Relaxed structures from a DFT study of cyclo[C(O)CCHCHCCHCHCH2] adsorbed on Rh(211)

They can include metastable forms and reference structures, such as a clean host or a free molecule. Learned potentials proposed many of the starting structures, and made any amorphous part.

A slab (C8H6ORh72), relaxed in rev-vdW-DF2 with the first 36 atoms held:
87
Lattice="10.4379 0 0 -2.0876 10.227 0 0 0 25" pbc="T T F"
Rh 9.394 0.852 6
Rh 7.307 2.557 6
Rh 5.219 4.261 6
Rh 3.131 5.966 6
Rh 1.044 7.67 6
Rh -1.044 9.375 6
Rh 3.479 0 6.778
Rh 1.392 1.704 6.778
Rh -0.696 3.409 6.778
Rh 7.654 5.114 6.778
Rh 5.567 6.818 6.778
Rh 3.479 8.523 6.778
Rh 5.915 0.852 7.556
Rh 3.827 2.557 7.556
Rh 1.74 4.261 7.556
Rh -0.348 5.966 7.556
Rh 8.002 7.67 7.556
Rh 5.915 9.375 7.556
Rh 0 0 8.334
Rh 8.35 1.704 8.334
Rh 6.263 3.409 8.334
Rh 4.175 5.114 8.334
Rh 2.088 6.818 8.334
Rh 0 8.523 8.334
Rh 2.436 0.852 9.112
Rh 0.348 2.557 9.112
Rh 8.698 4.261 9.112
Rh 6.611 5.966 9.112
Rh 4.523 7.67 9.112
Rh 2.436 9.375 9.112
Rh 6.959 0 9.89
Rh 4.871 1.704 9.89
Rh 2.783 3.409 9.89
Rh 0.696 5.114 9.89
Rh -1.392 6.818 9.89
Rh 6.959 8.523 9.89
Rh 5.202 4.257 10.642
Rh 1.041 7.678 10.649
Rh 9.38 0.84 10.666
Rh 7.301 2.55 10.663
Rh 3.123 5.96 10.652
Rh -1.052 9.374 10.661
Rh 1.361 1.684 11.425
Rh 9.725 3.364 11.438
Rh 7.64 5.106 11.388
Rh 5.557 6.784 11.416
Rh 3.475 8.509 11.392
Rh 1.373 10.22 11.398
Rh 5.914 0.845 12.172
Rh 3.842 2.547 12.189
Rh 1.731 4.249 12.165
Rh -0.334 5.993 12.157
Rh 8.01 7.662 12.192
Rh 5.91 9.386 12.19
Rh 10.423 0.002 13.028
Rh 4.149 5.106 13.013
Rh 2.083 6.832 13.013
Rh -0.023 8.523 13.049
Rh 6.241 3.414 13.07
Rh 8.321 1.692 13.263
Rh 2.437 0.842 13.705
Rh 8.734 4.268 13.717
Rh 4.488 7.653 13.695
Rh 2.387 9.33 13.685
Rh 6.554 5.99 13.782
Rh 0.35 2.522 13.878
Rh 2.8 3.357 14.411
Rh 0.764 5.084 14.415
Rh 6.9 8.507 14.419
Rh 4.821 1.66 14.468
Rh 8.989 6.812 14.534
Rh 4.82 10.084 14.464
C 7.175 3.635 14.847
C 7.648 2.301 15.3
C 6.775 4.862 15.604
C 9.172 5 15.595
O 6.597 1.47 15.687
C -0.243 2.77 15.922
C -0.14 4.248 16.114
C 7.948 5.553 16.127
H 5.827 4.891 16.156
C 8.837 2.131 16.253
H 8.982 1.044 16.362
H 0.555 2.246 16.469
H 0.424 4.621 16.987
H 7.903 6.113 17.069
H 8.507 2.507 17.248

A slab (C8H6ORh72), relaxed in rev-vdW-DF2 with the first 36 atoms held:
87
Lattice="10.4379 0 0 -2.0876 10.227 0 0 0 25" pbc="T T F"
Rh 9.394 0.852 6
Rh 7.307 2.557 6
Rh 5.219 4.261 6
Rh 3.131 5.966 6
Rh 1.044 7.67 6
Rh -1.044 9.375 6
Rh 3.479 0 6.778
Rh 1.392 1.704 6.778
Rh -0.696 3.409 6.778
Rh 7.654 5.114 6.778
Rh 5.567 6.818 6.778
Rh 3.479 8.523 6.778
Rh 5.915 0.852 7.556
Rh 3.827 2.557 7.556
Rh 1.74 4.261 7.556
Rh -0.348 5.966 7.556
Rh 8.002 7.67 7.556
Rh 5.915 9.375 7.556
Rh 0 0 8.334
Rh 8.35 1.704 8.334
Rh 6.263 3.409 8.334
Rh 4.175 5.114 8.334
Rh 2.088 6.818 8.334
Rh 0 8.523 8.334
Rh 2.436 0.852 9.112
Rh 0.348 2.557 9.112
Rh 8.698 4.261 9.112
Rh 6.611 5.966 9.112
Rh 4.523 7.67 9.112
Rh 2.436 9.375 9.112
Rh 6.959 0 9.89
Rh 4.871 1.704 9.89
Rh 2.783 3.409 9.89
Rh 0.696 5.114 9.89
Rh -1.392 6.818 9.89
Rh 6.959 8.523 9.89
Rh 9.389 0.843 10.647
Rh 7.3 2.544 10.64
Rh 5.206 4.253 10.647
Rh 3.121 5.956 10.647
Rh 1.045 7.664 10.649
Rh -1.048 9.373 10.649
Rh 1.37 1.685 11.412
Rh 9.714 3.391 11.415
Rh 7.648 5.1 11.398
Rh 5.532 6.79 11.444
Rh 1.385 10.212 11.402
Rh 3.475 8.492 11.45
Rh 5.913 0.855 12.18
Rh 3.823 2.548 12.18
Rh 1.711 4.265 12.166
Rh -0.366 5.97 12.18
Rh 8.005 7.675 12.16
Rh 5.894 9.333 12.197
Rh 6.283 3.392 12.941
Rh 10.435 -0.001 13.023
Rh 8.344 1.68 13.023
Rh 2.052 6.827 12.987
Rh 0.004 8.52 13.025
Rh 4.188 5.105 13.089
Rh 2.439 0.818 13.716
Rh 0.299 2.529 13.705
Rh 2.434 9.423 13.722
Rh 8.64 4.214 13.841
Rh 6.617 5.986 13.757
Rh 4.501 7.601 14.033
Rh 2.67 3.375 14.411
Rh 0.634 5.043 14.406
Rh -1.359 6.835 14.42
Rh 6.95 8.578 14.414
Rh 4.841 10.217 14.423
Rh 4.932 1.796 14.493
C 7.031 4.479 15.139
C 3.943 4.771 15.095
C 3.676 6.138 15.54
C 6.079 3.414 15.557
H 2.625 6.455 15.601
C 4.682 3.714 15.793
C 7.043 5.763 15.886
O 8.208 6.358 16.15
C 4.673 6.937 16.158
H 6.544 2.715 16.271
H 4.308 7.806 16.715
H 4.276 3.413 16.77
C 5.921 6.308 16.779
H 6.412 7.064 17.407
H 5.583 5.504 17.461

A slab (C8H6ORh72), relaxed in rev-vdW-DF2 with the first 36 atoms held:
87
Lattice="10.4379 0 0 -2.0876 10.227 0 0 0 25" pbc="T T F"
Rh 9.394 0.852 6
Rh 7.307 2.557 6
Rh 5.219 4.261 6
Rh 3.131 5.966 6
Rh 1.044 7.67 6
Rh -1.044 9.375 6
Rh 3.479 0 6.778
Rh 1.392 1.704 6.778
Rh -0.696 3.409 6.778
Rh 7.654 5.114 6.778
Rh 5.567 6.818 6.778
Rh 3.479 8.523 6.778
Rh 5.915 0.852 7.556
Rh 3.827 2.557 7.556
Rh 1.74 4.261 7.556
Rh -0.348 5.966 7.556
Rh 8.002 7.67 7.556
Rh 5.915 9.375 7.556
Rh 0 0 8.334
Rh 8.35 1.704 8.334
Rh 6.263 3.409 8.334
Rh 4.175 5.114 8.334
Rh 2.088 6.818 8.334
Rh 0 8.523 8.334
Rh 2.436 0.852 9.112
Rh 0.348 2.557 9.112
Rh 8.698 4.261 9.112
Rh 6.611 5.966 9.112
Rh 4.523 7.67 9.112
Rh 2.436 9.375 9.112
Rh 6.959 0 9.89
Rh 4.871 1.704 9.89
Rh 2.783 3.409 9.89
Rh 0.696 5.114 9.89
Rh -1.392 6.818 9.89
Rh 6.959 8.523 9.89
Rh 9.394 0.847 10.649
Rh 7.301 2.557 10.649
Rh 5.211 4.249 10.647
Rh 3.127 5.951 10.647
Rh 1.032 7.661 10.64
Rh -1.052 9.367 10.647
Rh 1.378 1.679 11.412
Rh 9.729 3.399 11.402
Rh 5.547 6.779 11.444
Rh 3.467 8.514 11.397
Rh 1.379 10.196 11.415
Rh 7.625 5.103 11.45
Rh 5.922 0.835 12.179
Rh 3.837 2.529 12.165
Rh 1.733 4.255 12.18
Rh -0.344 5.965 12.18
Rh 7.967 7.641 12.197
Rh 5.919 9.378 12.161
Rh 2.067 6.834 12.94
Rh 8.347 1.708 13.025
Rh 6.279 3.376 12.987
Rh -0.023 8.511 13.022
Rh -2.087 10.224 13.023
Rh 4.165 5.124 13.088
Rh 2.418 0.8 13.705
Rh 0.314 2.553 13.716
Rh 8.747 4.269 13.721
Rh 4.541 7.68 13.757
Rh 2.4 9.306 13.842
Rh 6.549 5.931 14.032
Rh 6.968 0.034 14.42
Rh 4.815 1.628 14.405
Rh 2.775 3.292 14.412
Rh 9.044 6.787 14.423
Rh 7.015 8.525 14.413
Rh 0.774 5.191 14.493
C 3.894 4.817 15.094
C 2.981 7.781 15.14
C 5.286 4.83 15.542
H 5.808 3.864 15.604
C 2.131 6.633 15.558
C 2.709 5.325 15.793
C 4.236 8.052 15.886
C 5.865 5.968 16.16
O 4.584 9.312 16.15
H 1.354 6.946 16.275
H 6.791 5.789 16.716
H 2.498 4.866 16.77
C 4.995 7.062 16.78
H 5.636 7.696 17.409
H 4.276 6.568 17.461

A slab (C8H6ORh72), relaxed in rev-vdW-DF2 with the first 36 atoms held:
87
Lattice="10.4379 0 0 -2.0876 10.227 0 0 0 25" pbc="T T F"
Rh 9.394 0.852 6
Rh 7.307 2.557 6
Rh 5.219 4.261 6
Rh 3.131 5.966 6
Rh 1.044 7.67 6
Rh -1.044 9.375 6
Rh 3.479 0 6.778
Rh 1.392 1.704 6.778
Rh -0.696 3.409 6.778
Rh 7.654 5.114 6.778
Rh 5.567 6.818 6.778
Rh 3.479 8.523 6.778
Rh 5.915 0.852 7.556
Rh 3.827 2.557 7.556
Rh 1.74 4.261 7.556
Rh -0.348 5.966 7.556
Rh 8.002 7.67 7.556
Rh 5.915 9.375 7.556
Rh 0 0 8.334
Rh 8.35 1.704 8.334
Rh 6.263 3.409 8.334
Rh 4.175 5.114 8.334
Rh 2.088 6.818 8.334
Rh 0 8.523 8.334
Rh 2.436 0.852 9.112
Rh 0.348 2.557 9.112
Rh 8.698 4.261 9.112
Rh 6.611 5.966 9.112
Rh 4.523 7.67 9.112
Rh 2.436 9.375 9.112
Rh 6.959 0 9.89
Rh 4.871 1.704 9.89
Rh 2.783 3.409 9.89
Rh 0.696 5.114 9.89
Rh -1.392 6.818 9.89
Rh 6.959 8.523 9.89
Rh 9.39 0.845 10.646
Rh 5.208 4.246 10.649
Rh 7.298 2.55 10.651
Rh 3.122 5.955 10.654
Rh 1.035 7.658 10.663
Rh -1.05 9.356 10.655
Rh 1.377 1.675 11.411
Rh 9.73 3.395 11.393
Rh 7.627 5.096 11.407
Rh 5.54 6.798 11.406
Rh 3.467 8.506 11.399
Rh 1.364 10.182 11.434
Rh 5.916 0.853 12.172
Rh 3.822 2.538 12.177
Rh 1.736 4.266 12.18
Rh -0.353 5.967 12.169
Rh 7.987 7.676 12.169
Rh 5.902 9.385 12.182
Rh 8.36 1.698 13.02
Rh 6.27 3.412 13.028
Rh 4.176 5.091 13.011
Rh 8.343 10.218 13.01
Rh 2.119 6.78 13.07
Rh 0.027 8.515 13.194
Rh 2.412 0.858 13.74
Rh 0.322 2.55 13.704
Rh 8.679 4.226 13.703
Rh 6.565 5.954 13.704
Rh 4.539 7.687 13.796
Rh 2.453 9.406 13.775
Rh 6.995 0.053 14.438
Rh 4.832 1.751 14.414
Rh 2.737 3.369 14.412
Rh 0.61 5.082 14.442
Rh 8.956 6.777 14.41
Rh 6.945 8.484 14.413
C -0.044 7.981 15.207
C 3.08 7.99 15.185
C 2.223 6.8 15.306
C 0.803 6.867 15.679
H 2.766 5.954 15.758
H -1.175 9.744 15.826
C -0.24 9.193 15.992
C 3.067 9.07 16.143
O 4.052 9.913 16.262
H 0.544 6.475 16.678
C 0.67 9.732 16.854
C 2.006 9.151 17.245
H 2.499 0.462 17.315
H 1.871 8.133 17.648
H 2.447 9.765 18.041

A slab (C8H6ORh72), relaxed in rev-vdW-DF2 with the first 36 atoms held:
87
Lattice="10.4379 0 0 -2.0876 10.227 0 0 0 25" pbc="T T F"
Rh 9.394 0.852 6
Rh 7.307 2.557 6
Rh 5.219 4.261 6
Rh 3.131 5.966 6
Rh 1.044 7.67 6
Rh -1.044 9.375 6
Rh 3.479 0 6.778
Rh 1.392 1.704 6.778
Rh -0.696 3.409 6.778
Rh 7.654 5.114 6.778
Rh 5.567 6.818 6.778
Rh 3.479 8.523 6.778
Rh 5.915 0.852 7.556
Rh 3.827 2.557 7.556
Rh 1.74 4.261 7.556
Rh -0.348 5.966 7.556
Rh 8.002 7.67 7.556
Rh 5.915 9.375 7.556
Rh 0 0 8.334
Rh 8.35 1.704 8.334
Rh 6.263 3.409 8.334
Rh 4.175 5.114 8.334
Rh 2.088 6.818 8.334
Rh 0 8.523 8.334
Rh 2.436 0.852 9.112
Rh 0.348 2.557 9.112
Rh 8.698 4.261 9.112
Rh 6.611 5.966 9.112
Rh 4.523 7.67 9.112
Rh 2.436 9.375 9.112
Rh 6.959 0 9.89
Rh 4.871 1.704 9.89
Rh 2.783 3.409 9.89
Rh 0.696 5.114 9.89
Rh -1.392 6.818 9.89
Rh 6.959 8.523 9.89
Rh 3.132 5.961 10.642
Rh 1.047 7.664 10.637
Rh 9.384 0.83 10.658
Rh 7.288 2.549 10.662
Rh 5.215 4.24 10.67
Rh -1.062 9.357 10.667
Rh 1.369 1.687 11.401
Rh 9.729 3.394 11.385
Rh 7.625 5.08 11.407
Rh 5.545 6.791 11.397
Rh 3.466 8.502 11.402
Rh 1.378 10.207 11.405
Rh 5.927 0.852 12.194
Rh 3.837 2.572 12.162
Rh 1.738 4.261 12.16
Rh -0.352 5.955 12.162
Rh 7.993 7.655 12.178
Rh 5.877 9.375 12.218
Rh 8.368 1.688 13.006
Rh 4.18 5.093 13.035
Rh 2.09 6.798 13.036
Rh 0.014 8.498 13.021
Rh -2.066 10.21 13.024
Rh 6.29 3.377 13.313
Rh 2.411 0.812 13.694
Rh 8.703 4.292 13.737
Rh 6.591 5.967 13.69
Rh 4.495 7.641 13.692
Rh 2.403 9.318 13.685
Rh 0.346 2.568 13.767
Rh 4.718 1.643 14.42
Rh 2.737 3.36 14.404
Rh 0.701 5.113 14.413
Rh 9.038 6.79 14.408
Rh 6.888 8.386 14.455
Rh 4.896 10.201 14.637
C 9.162 1.976 14.933
O 8.032 10.026 15.215
C 6.895 3.009 15.442
C 8.379 3.122 15.44
C 9.345 0.765 15.657
C 6.22 1.721 15.65
H 6.406 3.825 15.997
H 8.809 3.7 16.277
C 6.231 0.593 16.554
H 5.273 0.13 16.814
C 5.326 10.12 16.883
C 8.764 0.559 17.04
H 5.199 9.143 17.356
H 8.669 1.525 17.559
H 7.359 10.141 17.611
